Relaxed crystal structures

Ba2GdUO6 (Fm-3m), relaxed in r2SCAN:
{"group": "Fm-3m", "cell": {"a": 8.805}, "sites": [["Ba", "8c", 0.25, 0.25, 0.25], ["Gd", "4a", 0, 0, 0], ["U", "4b", 0.5, 0.5, 0.5], ["O", "24e", 0.2568, 0, 0]]}

Ra2LaPaO6 (C2/m), relaxed in r2SCAN:
{"group": "I2/m", "cell": {"a": 6.445, "b": 6.378, "c": 9.001, "beta": 90.32}, "sites": [["Ra", "4i", 0.5084, 0, 0.249], ["La", "2a", 0, 0, 0], ["Pa", "2c", 0, 0, 0.5], ["O", "4i", 0.0777, 0, 0.2636], ["O", "8j", 0.2637, 0.2604, -0.0438]]}

Ra2LaPaO6 (C2/m), relaxed in HSE06:
{"group": "I2/m", "cell": {"a": 6.416, "b": 6.366, "c": 8.979, "beta": 90.33}, "sites": [["Ra", "4i", 0.5092, 0, 0.249], ["La", "2a", 0, 0, 0], ["Pa", "2c", 0, 0, 0.5], ["O", "4i", 0.0784, 0, 0.2643], ["O", "8j", 0.2641, 0.2609, -0.0441]]}

Ra2AcPaO6 (Fm-3m), relaxed in r2SCAN:
{"group": "Fm-3m", "cell": {"a": 9.231}, "sites": [["Ra", "8c", 0.25, 0.25, 0.25], ["Ac", "4a", 0, 0, 0], ["Pa", "4b", 0.5, 0.5, 0.5], ["O", "24e", 0.2644, 0, 0]]}

Ra2AcPaO6 (C2/m), relaxed in r2SCAN:
{"group": "I2/m", "cell": {"a": 6.525, "b": 6.447, "c": 9.107, "beta": 90.7}, "sites": [["Ra", "4i", 0.5122, 0, 0.2482], ["Ac", "2a", 0, 0, 0], ["Pa", "2c", 0, 0, 0.5], ["O", "4i", 0.089, 0, 0.2687], ["O", "8j", 0.2683, 0.2631, -0.0515]]}

Ba2ScPaO6 (C2/m), relaxed in r2SCAN:
{"group": "I2/m", "cell": {"a": 6.067, "b": 6.034, "c": 8.522, "beta": 89.9}, "sites": [["Ba", "4i", 0.5023, 0, 0.2506], ["Sc", "2a", 0, 0, 0], ["Pa", "2c", 0, 0, 0.5], ["O", "4i", 0.0489, 0, 0.247], ["O", "8j", 0.2465, 0.2473, -0.0255]]}

Ra2LuPaO6 (C2/m), relaxed in r2SCAN:
{"group": "I2/m", "cell": {"a": 6.224, "b": 6.206, "c": 8.767, "beta": 89.99}, "sites": [["Ra", "4i", 0.501, 0, 0.2501], ["Lu", "2a", 0, 0, 0], ["Pa", "2c", 0, 0, 0.5], ["O", "4i", 0.0355, 0, 0.2522], ["O", "8j", 0.2521, 0.2522, -0.0183]]}

Ba2LuPaO6 (I4/m), relaxed in r2SCAN:
{"group": "I4/m", "cell": {"a": 6.103, "c": 8.78}, "sites": [["Ba", "4d", 0, 0.5, 0.25], ["Lu", "2a", 0, 0, 0], ["Pa", "2b", 0, 0, 0.5], ["O", "4e", 0, 0, 0.2519], ["O", "8h", 0.3015, 0.2028, 0]]}

Ra2LaPaO6 (P21/c), relaxed in r2SCAN:
{"group": "P2_1/n", "cell": {"a": 6.425, "b": 6.387, "c": 9.017, "beta": 90.24}, "sites": [["Ra", "4e", 0.5068, -0.0155, 0.2494], ["La", "2a", 0, 0, 0], ["Pa", "2d", 0, 0, 0.5], ["O", "4e", 0.0746, 0.0125, 0.2633], ["O", "4e", 0.243, 0.2821, -0.0401], ["O", "4e", 0.284, -0.2401, -0.0419]]}
